Relaxed crystal structures

LiNd2S3 (Immm), relaxed in r2SCAN:
{"group": "Immm", "cell": {"a": 4.007, "b": 5.686, "c": 12.021}, "sites": [["Li", "2a", 0, 0, 0], ["Nd", "4i", 0, 0, 0.3354], ["S", "2d", 0.5, 0, 0.5], ["S", "4j", 0.5, 0, 0.1607]]}

LiNd2S3 (C2/m), relaxed in r2SCAN:
{"group": "C2/m", "cell": {"a": 6.955, "b": 12.041, "c": 6.926, "beta": 109.59}, "sites": [["Li", "4g", 0, 0.1675, 0], ["Nd", "2b", 0, 0.5, 0], ["Nd", "2c", 0, 0, 0.5], ["Nd", "4h", 0, 0.6673, 0.5], ["S", "4i", 0.2416, 0, 0.2429], ["S", "8j", 0.2504, 0.3302, 0.2417]]}

Ni2GaS3 (Cc), relaxed in r2SCAN:
{"group": "Cc", "cell": {"a": 6.444, "b": 11.017, "c": 6.396, "beta": 110.64}, "sites": [["Ni", "4a", 0.0186, 0.0814, 0.035], ["Ni", "4a", 0, 0.2407, 0.5], ["Ga", "4a", 0.024, 0.4131, 0.0195], ["S", "4a", 0.3941, 0.0878, 0.1319], ["S", "4a", 0.374, 0.2519, 0.6261], ["S", "4a", 0.4006, 0.4166, 0.1614]]}

Ni2GaS3 (Cc), relaxed in PBEsol:
{"group": "Cc", "cell": {"a": 6.284, "b": 10.819, "c": 6.243, "beta": 109.85}, "sites": [["Ni", "4a", 0.0039, 0.0842, 0.0274], ["Ni", "4a", 0.0186, 0.2493, 0.535], ["Ga", "4a", 0.0208, 0.4116, 0.0425], ["S", "4a", 0.3762, 0.0896, 0.1476], ["S", "4a", 0.3824, 0.2604, 0.668], ["S", "4a", 0.409, 0.4176, 0.1617]]}

NaSc2S3 (P63/mmc), relaxed in r2SCAN:
{"group": "P6_3/mmc", "cell": {"a": 3.712, "c": 19.469}, "sites": [["Na", "2b", 0, 0, 0.25], ["Sc", "4f", "1/3", "2/3", 0.079], ["S", "2a", 0, 0, 0], ["S", "4f", "1/3", "2/3", 0.6519]]}

Y2MgS3 (P-3m1), relaxed in r2SCAN:
{"group": "P-3m1", "cell": {"a": 3.825, "c": 9.534}, "sites": [["Y", "2d", "1/3", "2/3", 0.3402], ["Mg", "1a", 0, 0, 0], ["S", "1b", 0, 0, 0.5], ["S", "2d", "1/3", "2/3", 0.8481]]}

KNd2S3 (P63/mmc), relaxed in r2SCAN:
{"group": "P6_3/mmc", "cell": {"a": 4.117, "c": 21.574}, "sites": [["K", "2b", 0, 0, 0.25], ["Nd", "4f", "1/3", "2/3", 0.0784], ["S", "2a", 0, 0, 0], ["S", "4f", "1/3", "2/3", 0.6502]]}

NaSc2S3 (P-3m1), relaxed in r2SCAN:
{"group": "P-3m1", "cell": {"a": 3.719, "c": 9.621}, "sites": [["Sc", "2d", "1/3", "2/3", 0.3403], ["Na", "1a", 0, 0, 0], ["S", "1b", 0, 0, 0.5], ["S", "2d", "1/3", "2/3", 0.8069]]}
